Relaxed crystal structures

ZrRuSi (Pnma), relaxed in r2SCAN:
{"group": "Pnma", "cell": {"a": 6.511, "b": 4.095, "c": 7.255}, "sites": [["Zr", "4c", -0.0004, 0.25, 0.1937], ["Ru", "4c", 0.1575, 0.25, 0.5632], ["Si", "4c", 0.2876, 0.25, 0.8882]]}

ZrMoP (Pnma), relaxed in r2SCAN:
{"group": "Pnma", "cell": {"a": 6.84, "b": 3.503, "c": 8.049}, "sites": [["Zr", "4c", 0.036, 0.25, 0.1698], ["Mo", "4c", 0.1402, 0.25, 0.5595], ["P", "4c", 0.2619, 0.25, 0.8592]]}

Zr2P (Pnma), relaxed in r2SCAN:
{"group": "Pnma", "cell": {"a": 7.034, "b": 3.666, "c": 8.732}, "sites": [["Zr", "4c", 0.0283, 0.25, 0.1712], ["Zr", "4c", 0.1441, 0.25, 0.5602], ["P", "4c", 0.262, 0.25, 0.8548]]}

ZrTiSi (Pnma), relaxed in r2SCAN:
{"group": "Pnma", "cell": {"a": 6.914, "b": 3.702, "c": 8.319}, "sites": [["Zr", "4c", 0.045, 0.25, 0.1649], ["Ti", "4c", 0.1276, 0.25, 0.5584], ["Si", "4c", 0.2535, 0.25, 0.8598]]}

Zr2Si (Pnma), relaxed in r2SCAN:
{"group": "Pnma", "cell": {"a": 7.122, "b": 3.869, "c": 8.65}, "sites": [["Zr", "4c", 0.0429, 0.25, 0.1664], ["Zr", "4c", 0.1355, 0.25, 0.5645], ["Si", "4c", 0.2428, 0.25, 0.8669]]}

ZrTcSi (Pnma), relaxed in r2SCAN:
{"group": "Pnma", "cell": {"a": 6.983, "b": 3.451, "c": 8.063}, "sites": [["Zr", "4c", 0.0353, 0.25, 0.1744], ["Tc", "4c", 0.1453, 0.25, 0.5736], ["Si", "4c", 0.2703, 0.25, 0.8729]]}

ZrTcP (Pnma), relaxed in r2SCAN:
{"group": "Pnma", "cell": {"a": 6.328, "b": 3.954, "c": 7.495}, "sites": [["Zr", "4c", 0.0238, 0.25, 0.1793], ["Tc", "4c", 0.1554, 0.25, 0.5584], ["P", "4c", 0.282, 0.25, 0.8738]]}

ZrNbAl (Pnma), relaxed in r2SCAN:
{"group": "Pnma", "cell": {"a": 7.262, "b": 3.593, "c": 8.875}, "sites": [["Zr", "4c", 0.0645, 0.25, 0.1616], ["Nb", "4c", 0.117, 0.25, 0.5592], ["Al", "4c", 0.2404, 0.25, 0.8585]]}

LiZrP (Pnma), relaxed in r2SCAN:
{"group": "Pnma", "cell": {"a": 6.561, "b": 3.673, "c": 7.751}, "sites": [["Zr", "4c", 0.0366, 0.25, 0.165], ["Li", "4c", 0.1344, 0.25, 0.5572], ["P", "4c", 0.2616, 0.25, 0.8659]]}
